Relaxed surfaces of BaRuO3 (P63/mmc)

Miller indices refer to the conventional cell with roughly a = 5.8 Å, c = 14.3 Å. A slab's termination, or an adsorbate's site, needn't be the most stable one. Unless it was free, the lattice is the bulk crystal's, which may come from another functional.

A (11-24) slab (30 Ba, 90 O and 30 Ru atoms, net moment 51.9 μB), relaxed in r2SCAN:
150
Lattice="9.9496 0 0 0 18.2063 0 0 0 26.7431" pbc="T T F"
O 2.566 8.925 7.922
O 7.384 18.028 7.922
Ba 8.266 2.655 8.315
Ru 3.644 7.213 8.349
Ba 1.683 11.758 8.315
Ru 6.305 16.316 8.349
O 3.436 2.824 8.402
O 4.149 5.429 8.388
O 6.514 11.927 8.402
O 5.801 14.532 8.388
O 9.332 5.354 8.599
O 0.617 14.457 8.599
O 4.977 8.492 8.776
O 4.973 17.595 8.776
Ru 4.912 3.665 9.023
Ba 0.079 8.139 9.022
Ru 5.038 12.769 9.023
Ba 9.87 17.242 9.022
O 0.63 1.724 9.303
O 9.32 10.827 9.303
O 5.973 1.999 9.387
O 6.721 4.563 9.412
O 3.977 11.103 9.387
O 3.229 13.666 9.412
Ru 6.598 0.115 9.68
Ba 1.659 4.482 9.717
Ru 3.352 9.218 9.68
Ba 8.291 13.585 9.717
O 2.523 7.296 9.924
O 7.427 16.399 9.924
O 7.623 7.271 10.085
O 2.327 16.374 10.085
Ba 3.279 0.867 10.235
Ru 8.326 5.403 10.178
Ba 6.671 9.97 10.235
Ru 1.623 14.506 10.178
O 8.279 0.86 10.519
O 1.67 9.963 10.519
O 9.074 3.583 10.739
O 0.875 12.686 10.739
O 4.352 3.845 10.837
O 5.597 12.948 10.837
Ru 9.934 1.808 11.113
O 9.828 6.418 11.132
Ru 0.015 10.911 11.113
O 0.122 15.521 11.132
Ba 5.072 6.458 11.166
Ba 4.878 15.561 11.166
O 0.798 0.069 11.542
O 5.744 0.052 11.541
O 4.205 9.155 11.541
O 9.151 9.172 11.542
O 1.653 2.712 11.732
O 8.297 11.815 11.732
Ba 6.667 2.852 11.985
Ru 8.318 7.421 11.97
Ba 3.282 11.955 11.985
Ru 1.631 16.524 11.97
O 7.523 5.587 12.094
O 2.426 14.691 12.094
O 2.549 5.41 12.37
O 7.401 14.513 12.37
Ru 3.316 3.567 12.527
Ru 6.633 12.67 12.527
Ba 1.7 8.144 12.598
Ba 8.25 17.248 12.598
O 6.631 8.268 12.661
O 3.318 17.371 12.661
O 4.15 1.81 12.968
O 9.155 1.874 12.991
O 5.8 10.914 12.968
O 0.794 10.978 12.991
Ru 4.975 0.041 13.372
O 4.817 4.592 13.372
Ba 9.938 4.592 13.372
Ru 4.975 9.144 13.372
Ba 0.012 13.696 13.372
O 5.133 13.696 13.372
O 9.155 7.31 13.752
O 4.15 7.375 13.775
O 0.794 16.414 13.752
O 5.8 16.478 13.775
O 6.631 0.917 14.082
Ba 1.7 1.041 14.145
O 3.318 10.02 14.082
Ba 8.25 10.144 14.145
Ru 3.316 5.618 14.216
Ru 6.633 14.722 14.216
O 2.549 3.775 14.373
O 7.401 12.878 14.373
O 7.523 3.598 14.649
O 2.426 12.701 14.649
Ru 8.318 1.764 14.773
Ba 6.667 6.333 14.758
Ru 1.631 10.867 14.773
Ba 3.282 15.436 14.758
O 1.653 6.473 15.011
O 8.297 15.576 15.011
O 4.205 0.03 15.202
O 9.151 0.013 15.201
O 0.798 9.116 15.201
O 5.744 9.133 15.202
Ba 5.072 2.727 15.577
O 9.828 2.767 15.611
Ru 9.934 7.377 15.63
Ba 4.878 11.83 15.577
O 0.122 11.87 15.611
Ru 0.015 16.48 15.63
O 4.352 5.34 15.906
O 5.597 14.443 15.906
O 9.074 5.602 16.004
O 0.875 14.705 16.004
O 8.279 8.325 16.224
O 1.67 17.428 16.224
Ba 3.279 8.318 16.508
Ba 6.671 17.422 16.508
Ru 8.326 3.782 16.566
Ru 1.623 12.885 16.566
O 7.623 1.914 16.658
O 2.327 11.017 16.658
O 2.523 1.889 16.819
O 7.427 10.992 16.819
Ba 1.659 4.703 17.026
Ba 8.291 13.807 17.026
Ru 6.598 9.07 17.064
Ru 3.352 18.173 17.064
O 6.721 4.622 17.331
O 3.229 13.725 17.331
O 5.973 7.186 17.357
O 0.63 7.461 17.44
O 3.977 16.289 17.357
O 9.32 16.564 17.44
Ba 0.079 1.046 17.721
Ru 4.912 5.519 17.72
Ba 9.87 10.149 17.721
Ru 5.038 14.623 17.72
O 4.977 0.693 17.967
O 4.973 9.796 17.967
O 9.332 3.831 18.144
O 0.617 12.934 18.144
O 3.436 6.361 18.341
O 6.514 15.464 18.341
Ru 3.644 1.972 18.394
O 4.149 3.756 18.355
Ba 8.266 6.53 18.429
Ru 6.305 11.076 18.394
O 5.801 12.859 18.355
Ba 1.683 15.633 18.429
O 2.566 0.26 18.821
O 7.384 9.363 18.821

A (10-10) slab (18 Ba, 54 O and 18 Ru atoms, net moment 36 μB), relaxed in r2SCAN:
90
Lattice="5.7444 0 0 0 14.1237 0 0 0 30.7244" pbc="T T F"
O 2.872 10.663 8.011
Ba 0 10.983 8.008
O 1.558 8.17 8.348
O 4.187 8.17 8.348
Ru 0 7.269 8.398
O 1.491 12.961 8.868
O 4.253 12.961 8.868
O 0 5.72 9.366
Ru 2.872 9.239 9.402
Ru 2.872 11.913 9.519
Ba 2.872 1.095 9.591
O 0 1.158 9.717
Ba 2.872 5.637 9.696
O 1.524 10.492 10.25
O 4.221 10.492 10.25
O 1.344 3.499 10.493
O 4.401 3.499 10.493
O 2.872 8.073 11.07
Ru 0 2.197 11.207
Ru 0 4.808 11.194
Ba 0 12.91 11.194
Ba 0 8.485 11.33
O 2.872 12.935 11.303
O 1.465 5.928 11.964
O 4.28 5.928 11.964
O 1.459 1.149 12.105
O 4.285 1.149 12.105
O 0 3.592 12.786
Ru 2.872 7.068 12.801
Ba 2.872 10.616 12.827
Ba 2.872 3.503 12.896
Ru 2.872 14.113 12.931
O 0 10.634 13.034
O 1.46 8.211 13.629
O 4.284 8.211 13.629
O 1.456 13.008 13.75
O 4.288 13.008 13.75
Ba 0 5.762 14.476
O 2.872 5.942 14.463
Ru 0 9.272 14.519
O 2.872 1.132 14.559
Ba 0 1.311 14.562
Ru 0 11.945 14.556
O 1.301 10.595 15.275
O 4.444 10.595 15.275
O 1.572 3.533 15.449
O 4.173 3.533 15.449
Ru 2.872 2.21 16.205
Ru 2.872 4.883 16.168
O 0 8.194 16.166
Ba 2.872 8.373 16.162
Ba 2.872 12.824 16.248
O 0 13.004 16.262
O 1.416 5.946 16.974
O 4.328 5.946 16.974
O 1.412 1.15 17.095
O 4.333 1.15 17.095
O 2.872 3.572 17.691
Ru 0 7.052 17.793
Ba 0 10.565 17.829
Ru 0 0.006 17.924
Ba 0 3.554 17.898
O 2.872 10.653 17.938
O 1.413 8.211 18.619
O 4.331 8.211 18.619
O 1.408 12.99 18.76
O 4.337 12.99 18.76
Ba 2.872 1.423 19.394
O 0 5.873 19.421
Ba 2.872 5.848 19.53
Ru 2.872 9.259 19.518
Ru 2.872 11.87 19.531
O 0 1.011 19.654
O 1.528 10.56 20.231
O 4.216 10.56 20.231
O 1.348 3.431 20.474
O 4.396 3.431 20.474
O 2.872 8.219 21.007
Ba 0 12.699 21.028
Ba 0 8.157 21.133
Ru 0 4.851 21.205
Ru 0 2.177 21.323
O 2.872 12.782 21.358
O 1.381 5.9 21.856
O 4.363 5.9 21.856
Ru 2.872 0.207 22.327
O 1.314 1.108 22.377
O 4.43 1.108 22.377
O 0 3.601 22.713
Ba 2.872 3.921 22.716

A (0001) slab (12 Ba, 36 O and 12 Ru atoms, net moment 24 μB), relaxed in r2SCAN:
60
Lattice="5.7444 0 0 0 9.9496 0 0 0 29.9237" pbc="T T F"
Ru 0 0.049 8.502
O 1.581 0.874 8.586
O 4.163 0.874 8.586
O 0 8.178 8.809
O 2.872 3.254 9.054
Ba 0 3.54 9.159
O 1.41 5.84 9.186
O 4.334 5.84 9.186
Ba 2.872 8.059 9.309
Ru 2.872 1.684 9.956
Ru 0 6.624 10.084
O 2.872 0.124 11.336
O 1.573 2.386 11.368
O 4.172 2.386 11.368
Ba 2.872 4.936 11.369
O 0 5.149 11.446
O 1.321 7.451 11.494
O 4.423 7.451 11.494
Ba 0 0.007 11.661
Ru 2.872 1.643 12.688
Ru 0 6.655 12.773
Ba 0 3.321 13.704
Ba 2.872 8.278 13.674
O 1.431 0.819 13.83
O 4.313 0.819 13.83
O 2.872 3.308 13.813
O 1.446 5.771 13.809
O 4.298 5.771 13.809
O 0 8.294 13.889
Ru 2.872 4.96 14.925
Ru 0 0.015 14.999
O 2.872 6.631 16.035
O 0 1.667 16.11
O 1.441 4.156 16.094
O 4.304 4.156 16.094
O 1.426 9.153 16.114
O 4.318 9.153 16.114
Ba 2.872 1.654 16.219
Ba 0 6.646 16.249
Ru 0 3.332 17.235
Ru 2.872 8.269 17.151
Ba 2.872 4.967 18.263
O 1.551 7.473 18.43
O 4.194 7.473 18.43
O 2.872 9.775 18.478
Ba 0 0.039 18.555
O 1.299 2.588 18.556
O 4.445 2.588 18.556
O 0 4.851 18.587
Ru 2.872 8.301 19.84
Ru 0 3.291 19.968
Ba 0 6.865 20.614
O 1.462 9.084 20.738
O 4.282 9.084 20.738
Ba 2.872 1.435 20.764
O 0 1.72 20.87
O 2.872 6.747 21.114
O 1.291 4.101 21.338
O 4.453 4.101 21.338
Ru 2.872 4.925 21.422

A (10-11) slab (18 Ba, 54 O and 18 Ru atoms, net moment 36 μB), relaxed in r2SCAN with the first 33 atoms held:
90
Lattice="5.7444 0 0 2.8722 14.9742 0 0 0 29.52" pbc="T T F"
O 5.744 13.845 12.166
Ba 2.872 13.978 12.236
Ru 2.872 5.008 12.592
Ba 5.744 11.012 12.949
O 2.872 11.146 13.019
Ba 5.744 3.25 13.731
O 1.455 5.803 13.74
O 4.29 5.803 13.74
O 1.563 0.827 13.835
O 4.181 0.827 13.835
O 2.872 3.397 13.76
Ba 2.872 8.338 13.765
O 5.744 8.289 13.904
Ru 5.744 14.302 14.108
O 4.29 13.007 14.542
O 7.199 13.007 14.542
Ru 5.744 6.54 14.89
Ru 2.872 11.669 14.938
Ru 2.872 1.823 14.987
O 4.29 10.33 15.334
O 7.199 10.33 15.334
Ru 5.744 9.035 15.769
O 2.872 0.074 15.973
O 4.436 7.536 16.042
O 7.053 7.536 16.042
Ba 5.744 0.025 16.111
O 1.418 2.56 16.137
O 4.327 2.56 16.137
O 5.744 4.966 16.116
Ba 2.872 5.114 16.146
O 2.872 12.192 16.858
Ba 5.744 12.325 16.928
Ru 5.744 3.355 17.284
O 5.744 12.475 8.422
Ba 2.872 12.634 8.443
Ru 5.744 6.611 8.496
O 1.558 7.497 8.739
O 4.187 7.497 8.739
O 5.744 4.827 8.879
Ba 2.872 4.616 9.151
O 2.872 10.045 9.169
Ba 5.744 10.005 9.219
O 1.32 2.393 9.257
O 4.424 2.393 9.257
Ru 5.744 0.933 9.534
O 4.277 14.514 9.698
O 7.211 14.514 9.698
Ru 2.872 8.206 10.07
Ru 5.744 13.266 10.168
Ru 5.744 3.414 10.293
O 4.316 11.961 10.699
O 7.173 11.961 10.699
Ru 2.872 10.638 11.08
O 5.744 1.671 11.34
O 2.872 6.574 11.328
O 4.2 9.156 11.304
O 7.289 9.156 11.304
Ba 2.872 1.585 11.378
O 1.47 4.229 11.43
O 4.275 4.229 11.43
Ba 5.744 6.786 11.645
Ba 2.872 9.357 17.613
O 5.744 9.427 17.721
O 5.744 1.706 18.447
O 1.402 4.163 18.427
O 4.343 4.163 18.427
Ba 2.872 1.632 18.497
O 2.872 6.746 18.54
Ba 5.744 6.721 18.549
O 4.201 14.092 18.513
O 7.288 14.092 18.513
Ru 2.872 12.64 18.757
O 4.304 11.332 19.163
O 7.185 11.332 19.163
Ru 2.872 4.88 19.628
Ru 5.744 10.067 19.73
Ru 5.744 0.193 19.753
O 4.282 8.802 20.223
O 7.207 8.802 20.223
Ru 2.872 7.417 20.361
O 1.58 5.925 20.643
O 4.164 5.925 20.643
O 1.375 0.89 20.737
O 4.37 0.89 20.737
O 2.872 3.406 20.687
O 2.872 13.339 20.655
Ba 5.744 13.544 20.71
Ba 5.744 3.383 20.81
Ba 2.872 10.721 21.422
O 5.744 10.905 21.441

A (10-13) slab (18 Ba, 54 O and 18 Ru atoms, net moment 31.9 μB), relaxed in r2SCAN with the first 35 atoms held:
90
Lattice="5.7444 0 0 2.8722 20.5479 0 0 0 26.1249" pbc="T T F"
Ru 2.872 6.986 11.181
O 1.455 1.424 11.319
O 4.29 1.424 11.319
O 1.418 8.336 11.386
O 4.327 8.336 11.386
Ru 5.744 9.708 11.645
O 4.327 11.08 11.904
O 7.162 11.08 11.904
O 4.29 17.992 11.971
O 7.199 17.992 11.971
Ru 2.872 12.43 12.109
Ba 2.872 3.668 12.5
O 5.744 3.561 12.601
O 4.181 13.888 12.55
O 7.308 13.888 12.55
Ru 5.744 1.554 12.679
Ba 5.744 6.419 12.995
O 2.872 6.506 13.118
O 2.872 20.142 13.051
Ba 5.744 20.26 13.145
Ru 2.872 18.175 13.355
O 5.744 9.297 13.592
Ba 5.744 16.091 13.565
Ba 2.872 9.383 13.715
O 2.872 16.209 13.658
Ru 2.872 14.249 14.031
O 2.872 12.242 14.109
O 1.309 1.914 14.159
O 4.436 1.914 14.159
Ba 5.744 12.135 14.21
Ru 5.744 3.372 14.6
O 4.29 18.358 14.739
O 7.199 18.358 14.739
O 1.455 4.723 14.805
O 4.29 4.723 14.805
O 4.51 5.066 8.068
O 1.765 12.068 8.08
O 7.08 14.853 8.055
Ru 2.654 13.58 8.406
O 4.201 14.778 8.488
O 1.478 0.981 8.657
O 4.289 1.018 8.658
Ru 5.688 15.956 8.726
O 2.991 7.219 9.201
Ba 5.792 7.248 9.189
O 6.96 17.418 9.153
Ru 3.157 5.091 9.257
O 4.412 17.466 9.257
Ba 5.779 3.036 9.508
O 2.768 3.229 9.573
Ba 2.841 10.078 9.644
Ru 2.884 1.165 9.778
O 5.721 10.007 9.754
Ba 2.863 19.678 9.806
O 3.192 12.799 10.113
Ba 5.79 12.891 10.307
O 5.758 19.8 10.377
Ru 5.727 17.882 10.599
O 1.586 5.565 10.705
O 5.751 15.804 10.665
O 4.211 5.58 10.795
Ba 2.871 15.851 10.822
Ru 2.869 6.099 15.082
O 6.965 14.212 15.186
O 1.439 7.47 15.362
O 4.304 7.464 15.361
Ru 5.732 8.907 15.622
O 4.177 14.42 15.59
Ba 5.741 0.049 15.899
O 1.497 10.222 16.035
O 4.222 10.212 16.044
Ru 5.742 18.473 16.09
O 5.735 20.515 16.098
Ba 2.871 2.839 16.359
O 5.732 16.518 16.399
O 5.749 2.969 16.485
Ru 5.897 14.586 16.748
Ba 2.863 16.762 16.691
Ba 2.854 12.548 16.835
Ba 5.748 5.708 16.907
O 2.869 5.726 17.014
O 5.64 12.604 17.212
Ru 5.801 10.694 17.279
Ba 2.872 8.382 17.451
O 5.785 8.676 17.619
O 4.443 18.834 17.565
O 7.037 18.845 17.557
O 7.329 14.712 17.881
Ru 5.735 20.228 18.099
O 2.861 1.344 18.633

A (11-22) slab (24 Ba, 72 O and 24 Ru atoms, net moment 51.9 μB), relaxed in r2SCAN with the first 56 atoms held:
120
Lattice="9.9496 0 0 0 15.2472 0 0 0 28.8669" pbc="T T F"
O 4.156 5.973 12.182
O 9.131 5.959 12.216
O 0.818 13.597 12.182
O 5.793 13.583 12.216
Ru 6.633 2.332 12.271
Ru 8.291 9.955 12.271
Ba 3.317 3.191 12.621
Ba 1.658 10.815 12.621
O 8.313 3.329 12.677
O 6.612 10.953 12.677
O 7.389 0.613 12.985
O 7.536 8.237 12.985
Ru 0 4.377 13.103
Ru 4.975 12.001 13.103
O 2.414 0.518 13.221
O 2.561 8.141 13.221
O 1.637 5.425 13.529
O 3.338 13.049 13.529
Ba 6.633 5.563 13.586
Ba 8.291 13.187 13.586
Ru 3.317 6.423 13.935
Ru 1.658 14.046 13.935
O 0.818 2.795 13.99
O 5.793 2.781 14.025
O 4.156 10.419 13.99
O 9.131 10.405 14.025
O 0.147 0.024 14.433
Ba 4.975 0.024 14.433
Ba 0 7.648 14.433
O 4.828 7.648 14.433
O 9.131 4.891 14.842
O 5.793 12.515 14.842
Ru 1.658 1.25 14.932
O 4.156 4.877 14.877
Ru 3.317 8.873 14.932
O 0.818 12.501 14.877
Ba 8.291 2.109 15.281
O 3.338 2.247 15.338
Ba 6.633 9.733 15.281
O 1.637 9.871 15.338
O 2.561 7.155 15.646
O 2.414 14.778 15.646
Ru 4.975 3.295 15.764
Ru 0 10.919 15.764
O 7.536 7.059 15.882
O 7.389 14.683 15.882
O 6.612 4.343 16.19
Ba 1.658 4.481 16.246
O 8.313 11.967 16.19
Ba 3.317 12.105 16.246
Ru 8.291 5.341 16.596
Ru 6.633 12.964 16.596
O 0.818 1.699 16.685
O 5.793 1.713 16.651
O 4.156 9.323 16.685
O 9.131 9.337 16.651
O 2.514 2.573 8.086
O 3.157 0.044 8.6
Ru 1.613 0.97 8.84
O 5.769 4.572 8.866
Ba 4.947 1.97 8.976
O 0.088 2.256 9.281
O 5.8 14.525 9.649
O 0.621 14.671 9.555
Ru 1.734 3.234 9.683
O 4.149 6.954 9.741
Ba 8.205 4.112 9.978
O 1.493 12.053 10.041
O 3.264 4.368 10.143
Ba 6.683 11.932 10.136
Ru 4.982 5.415 10.287
Ru 0.101 13.09 10.514
O 7.336 1.608 10.557
O 7.417 9.227 10.624
O 6.761 6.366 10.668
Ba 3.334 13.937 10.782
O 8.225 14.024 10.92
Ba 1.783 6.55 11.006
Ru 6.611 15.089 11.201
O 0.813 3.94 11.302
Ru 8.17 7.504 11.31
O 5.814 3.872 11.442
O 4.291 11.412 11.403
O 9.058 11.529 11.385
O 5.11 1.136 11.708
Ba 5.023 8.672 11.736
Ba 9.836 1.05 11.754
O 9.764 8.711 11.789
Ba 5.089 6.623 17.113
O 5.16 14.208 17.078
Ba 9.901 14.248 17.131
O 9.814 6.537 17.159
O 9.11 3.801 17.424
O 5.866 11.39 17.482
O 0.684 11.507 17.464
Ru 6.755 0.168 17.557
O 4.162 3.733 17.565
Ru 8.314 7.83 17.666
Ba 3.192 1.122 17.861
O 6.7 8.895 17.947
Ba 1.641 8.982 18.085
O 8.163 1.306 18.198
O 7.507 13.693 18.243
O 7.588 6.065 18.31
Ru 4.874 9.83 18.353
Ru 9.943 2.257 18.58
O 1.711 3.305 18.724
Ba 8.241 10.988 18.731
O 3.482 10.866 18.826
Ba 6.72 3.561 18.889
O 0.826 0.718 19.126
Ru 3.241 4.439 19.184
O 9.124 8.394 19.218
O 4.354 8.249 19.311
O 4.887 5.416 19.586
Ba 0.028 5.703 19.891
O 9.155 3.1 20.001
Ru 3.362 6.702 20.027
O 1.818 7.629 20.267
O 2.461 5.1 20.781

A (0001) slab (6 Ba, 18 O and 6 Ru atoms, net moment 11.5 μB), relaxed in r2SCAN with the first 10 atoms held:
30
Lattice="5.7444 0 0 -2.8722 4.9748 0 0 0 28.7925" pbc="T T F"
Ru 2.872 1.658 12.754
Ba 0 3.317 13.682
O 1.418 0.818 13.831
O 4.327 0.818 13.831
O 2.872 3.338 13.831
Ru 0 0 14.962
O 0 1.637 16.093
O -1.455 4.156 16.093
O 1.455 4.156 16.093
Ba 2.872 1.658 16.242
Ru 0 0 8.435
O 1.545 0.892 8.712
O 4.2 0.892 8.712
O 2.872 3.191 8.712
Ba 0 3.317 9.474
Ru 2.872 1.658 10.007
O 2.872 0.147 11.413
O 1.564 2.414 11.413
O 4.181 2.414 11.413
Ba 0 0 11.661
Ru 0 3.317 17.184
O -1.314 2.558 18.412
O 1.314 2.558 18.412
O 0 4.834 18.412
Ba 0 0 18.623
Ru 0 3.317 19.939
O 0 1.707 20.786
Ba 2.872 1.658 20.813
O -1.394 4.121 20.786
O 1.394 4.121 20.786
